Relaxed surfaces of Mg2CdZn2Te5 (I-4m2)

Miller indices refer to the conventional cell with roughly a = 4.5 Å, c = 32.2 Å. A slab's termination, or an adsorbate's site, needn't be the most stable one. Unless it was free, the lattice is the bulk crystal's, which may come from another functional.

A (001) slab (2 Cd, 4 Mg, 10 Te and 4 Zn atoms), relaxed in r2SCAN+rVV10 with the first 10 atoms held:
20
Lattice="6.287 0 0 0 6.287 0 0 0 30.3024" pbc="T T F"
Te 4.715 1.572 11.983
Te 1.572 4.715 11.983
Mg 0 0 13.643
Mg 3.144 3.144 13.643
Te 1.572 1.572 15.306
Te 4.715 4.715 15.306
Zn 3.144 0 16.776
Zn 0 3.144 16.776
Te 4.715 1.572 18.231
Te 1.572 4.715 18.231
Zn 0 0 8.599
Te 1.729 1.728 8.603
Te 4.559 4.559 8.603
Mg 3.144 0 10.313
Mg 0 3.144 10.313
Cd 0 0 19.958
Cd 3.144 3.144 19.958
Te 1.731 1.412 21.727
Zn 0 3.144 21.727
Te 4.556 4.875 21.727

A (1 1 10) slab (5 Cd, 10 Mg, 25 Te and 10 Zn atoms), relaxed in r2SCAN+rVV10:
50
Lattice="6.287 0 0 0 22.3734 0 0 0 23.5234" pbc="T T F"
Te 1.667 0.181 7.025
Te 1.653 9.067 7.05
Te 1.526 13.745 6.995
Te 1.44 18.329 7.194
Te 1.412 4.837 7.253
Mg 2.823 11.45 7.675
Mg 2.787 16.031 7.748
Cd 2.798 2.543 7.881
Zn 2.784 6.917 7.918
Zn 2.798 20.407 7.894
Cd 0.186 0.295 9.404
Mg 0.147 9.172 9.367
Mg 0.15 13.783 9.395
Zn 0.138 4.747 9.548
Te 4.828 6.897 9.516
Te 4.873 11.483 9.478
Zn 0.129 18.194 9.466
Te 4.851 20.355 9.469
Te 4.826 16.053 9.564
Te 4.861 2.601 9.706
Mg 3.252 11.535 11.734
Zn 3.253 16.001 11.708
Te 1.649 18.13 11.674
Te 1.649 0.406 11.85
Zn 3.253 2.535 11.815
Te 1.67 4.697 11.76
Mg 3.252 7.001 11.79
Te 1.628 9.268 11.762
Te 1.67 13.839 11.764
Cd 3.242 20.455 11.762
Te 4.861 15.935 13.818
Te 4.826 2.483 13.959
Te 4.873 7.053 14.046
Te 4.828 11.639 14.007
Zn 0.138 13.789 13.975
Zn 0.129 0.342 14.057
Mg 0.15 4.753 14.129
Cd 0.186 18.241 14.119
Te 4.851 20.555 14.055
Mg 0.147 9.364 14.156
Zn 2.784 11.619 15.605
Cd 2.798 15.993 15.643
Zn 2.798 20.503 15.629
Mg 2.787 2.505 15.775
Mg 2.823 7.086 15.849
Te 1.44 0.207 16.33
Te 1.412 13.699 16.27
Te 1.526 4.791 16.528
Te 1.653 9.468 16.474
Te 1.667 18.355 16.498

A (001) slab (1 Cd, 2 Mg, 5 Te and 2 Zn atoms), relaxed in r2SCAN+rVV10 with the first 4 atoms held:
10
Lattice="4.4456 0 0 0 4.4456 0 0 0 28.5893" pbc="T T F"
Mg 0 0 11.778
Te 0 2.223 13.438
Mg 2.223 2.223 15.098
Te 2.223 0 16.761
Te 0 2.223 7.217
Zn 2.223 2.223 8.621
Te 2.223 0 10.16
Zn 0 0 18.207
Te 0 2.223 19.722
Cd 2.223 2.223 21.491

A (100) slab (5 Cd, 10 Mg, 25 Te and 10 Zn atoms), relaxed in r2SCAN+rVV10:
50
Lattice="4.4456 0 0 0 31.8449 0 0 0 23.2712" pbc="T T F"
Te 0 23.97 6.935
Te 0 30.143 6.93
Te 0 4.586 6.975
Te 0 11.339 7.054
Te 0 17.716 7.08
Mg 2.223 22.604 7.64
Zn 2.223 3.469 7.747
Mg 2.223 9.96 7.719
Zn 2.223 29.031 7.728
Cd 2.223 16.274 7.789
Mg 0 6.106 9.295
Mg 0 25.419 9.282
Cd 0 31.653 9.29
Te 2.223 7.786 9.379
Zn 0 12.581 9.364
Te 2.223 14.068 9.439
Zn 0 19.001 9.365
Te 2.223 20.505 9.412
Te 2.223 27.095 9.45
Te 2.223 1.543 9.469
Zn 2.223 3.047 11.636
Te 0 4.55 11.636
Mg 2.223 9.421 11.636
Te 0 11.124 11.636
Cd 2.223 15.836 11.636
Te 0 17.579 11.636
Mg 2.223 22.171 11.636
Te 0 23.86 11.636
Zn 2.223 28.577 11.636
Te 0 30.054 11.636
Te 2.223 1.543 13.802
Te 2.223 14.068 13.832
Te 2.223 27.095 13.821
Te 2.223 7.786 13.892
Zn 0 12.581 13.907
Zn 0 19.001 13.907
Te 2.223 20.505 13.859
Mg 0 6.106 13.977
Mg 0 25.419 13.99
Cd 0 31.653 13.981
Zn 2.223 3.469 15.524
Cd 2.223 16.274 15.482
Zn 2.223 29.031 15.543
Mg 2.223 9.96 15.553
Mg 2.223 22.604 15.631
Te 0 11.339 16.218
Te 0 17.716 16.191
Te 0 4.586 16.297
Te 0 23.97 16.337
Te 0 30.143 16.341

A (101) slab (3 Cd, 6 Mg, 15 Te and 6 Zn atoms), relaxed in r2SCAN+rVV10 with the first 10 atoms held:
30
Lattice="4.4456 0 0 -2.2228 16.0768 0 0 0 26.9138" pbc="T T F"
Zn 2.223 2.216 11.593
Te 0 3.672 11.796
Mg 2.223 8.607 12.485
Te 0 10.254 12.715
Cd 2.223 14.848 13.356
Te 2.223 0.467 13.593
Mg 0 5.011 14.228
Te 2.223 6.655 14.457
Zn 0 11.402 15.12
Te 2.223 12.844 15.321
Te 0.001 4.516 7.186
Zn 2.224 3.335 7.751
Te 0.004 11.041 8.117
Mg 2.226 9.59 8.618
Te 2.223 1.113 9.11
Cd 2.222 15.619 9.526
Mg 0.001 5.61 9.781
Te 2.224 7.251 10.018
Zn 0.003 11.857 10.614
Te 2.225 13.334 10.932
Zn 2.222 1.507 16.128
Te -0.001 3.028 16.151
Mg 2.222 7.904 17.024
Te -0.001 9.577 17.006
Cd 2.222 14.336 17.835
Te -0.001 15.998 18.117
Mg -0.001 4.829 18.232
Zn -0.002 11.361 18.936
Te 2.221 6.105 19.1
Te 2.221 12.315 19.847
